Relaxed surfaces of SbP2Al3 (Cmc21)

Miller indices refer to the conventional cell with roughly a = 12.0 Å, b = 7.0 Å, c = 6.6 Å. A slab's termination, or an adsorbate's site, needn't be the most stable one. Unless it was free, the lattice is the bulk crystal's, which may come from another functional.

A (110) slab (12 Al, 8 P and 4 Sb atoms), relaxed in r2SCAN+rVV10:
24
Lattice="6.5961 0 0 0 6.9494 0 0 0 24.3445" pbc="T T F"
Sb 3.29 3.053 6.876
P 0.009 0.477 7.059
Al 2.208 0.816 7.654
Al 5.691 2.485 7.738
Al 5.757 6.301 8.941
P 3.352 6.326 9.107
P 0.038 4.087 9.207
Al 2.461 4.097 9.195
Al 2.709 0.672 11.013
Sb 0.058 0.602 11.117
P 3.343 2.968 11.126
Al 5.74 3.097 11.205
Al 2.442 3.86 13.139
P 0.045 3.989 13.218
Sb 3.356 6.355 13.228
Al 6.007 6.285 13.332
P 3.336 2.87 15.138
Al 5.759 2.86 15.149
P 0.054 0.631 15.237
Al 2.458 0.656 15.404
Al 2.393 4.472 16.607
Al 5.506 6.141 16.69
P 3.307 6.48 17.286
Sb 6.588 3.904 17.469

A (100) slab (12 Al, 8 P and 4 Sb atoms), relaxed in r2SCAN+rVV10 with the first 8 atoms held:
24
Lattice="6.5961 0 0 0 6.9476 0 0 0 24.2578" pbc="T T F"
Al 2.391 1.084 10.989
Al 5.689 5.863 10.989
P 6.595 1.111 11.099
P 3.297 5.836 11.099
Al 5.942 2.1 13.159
Sb 3.308 2.285 13.159
Sb 0.01 4.662 13.159
Al 2.644 4.848 13.159
Sb 6.513 1.407 6.838
Sb 3.215 5.54 6.838
Al 2.365 0.946 7.59
Al 5.663 6.002 7.59
Al 5.728 2.346 9.216
P 3.309 2.359 9.203
P 0.011 4.589 9.203
Al 2.43 4.602 9.216
P 0.006 1.092 15.247
P 3.304 5.855 15.247
Al 2.422 1.129 15.39
Al 5.72 5.819 15.39
Al 5.49 2.702 16.574
Al 2.192 4.246 16.574
P 3.295 2.328 17.223
P 6.593 4.619 17.223

A (010) slab (18 Al, 12 P and 6 Sb atoms), relaxed in r2SCAN+rVV10:
36
Lattice="6.5961 0 0 0 12.0378 0 0 0 22.5329" pbc="T T F"
Sb 3.211 6.019 6.903
P 3.257 2.056 7.027
P 3.257 9.982 7.027
Al 5.404 2.167 7.697
Al 5.404 9.871 7.697
Al 5.58 6.019 7.881
Al 2.808 0 8.088
Sb 0.143 0 8.295
Al 2.532 3.878 8.346
Al 2.532 8.16 8.346
P 0.071 3.997 8.424
P 0.071 8.04 8.424
P 3.358 3.969 10.617
P 3.358 8.069 10.617
Sb 3.378 0 10.692
Al 5.755 3.854 10.663
Al 5.755 8.184 10.663
Al 6.015 0 10.903
Al 2.717 6.019 11.63
Sb 0.08 6.019 11.841
P 0.06 2.05 11.916
Al 2.457 2.165 11.87
Al 2.457 9.873 11.87
P 0.06 9.988 11.916
P 3.369 2.021 14.109
P 3.369 10.016 14.109
Al 5.83 2.141 14.187
Sb 3.441 6.019 14.238
Al 5.83 9.896 14.187
Al 6.106 6.019 14.445
Al 2.282 0 14.652
Al 2.106 3.852 14.836
Al 2.106 8.186 14.836
P 6.555 3.963 15.506
P 6.555 8.075 15.506
Sb 6.509 0 15.63

A (310) slab (18 Al, 12 P and 6 Sb atoms), relaxed in r2SCAN+rVV10:
36
Lattice="6.5961 0 0 0 12.0346 0 0 0 22.6039" pbc="T T F"
Sb 6.446 7.049 6.848
P 6.549 2.935 7.073
P 0 11.024 7.184
Al 2.104 2.834 7.724
Al 2.259 7.208 7.655
Al 2.132 11.048 7.954
Al 5.829 0.984 8.171
P 3.382 0.975 8.339
Al 6.108 4.864 8.371
Sb 3.426 4.986 8.409
Al 5.837 9.145 8.395
P 3.369 9.106 8.453
Sb 0.067 1.042 10.693
Al 2.719 1.191 10.662
P 0.072 5.021 10.725
P 0.061 8.947 10.662
Al 2.46 8.859 10.68
Al 2.465 5.038 10.925
Al 5.763 7 11.679
P 3.359 3.092 11.942
Al 5.758 3.18 11.924
P 3.37 7.018 11.879
Al 6.017 10.848 11.942
Sb 3.365 10.997 11.911
P 0.071 2.933 14.151
Al 2.539 2.894 14.209
Sb 0.128 7.053 14.195
Al 2.81 7.175 14.233
P 0.084 11.064 14.264
Al 2.531 11.055 14.433
Al 5.43 0.991 14.65
Al 5.557 4.831 14.949
Al 5.402 9.205 14.88
P 3.298 1.015 15.42
P 3.251 9.104 15.531
Sb 3.148 4.99 15.756
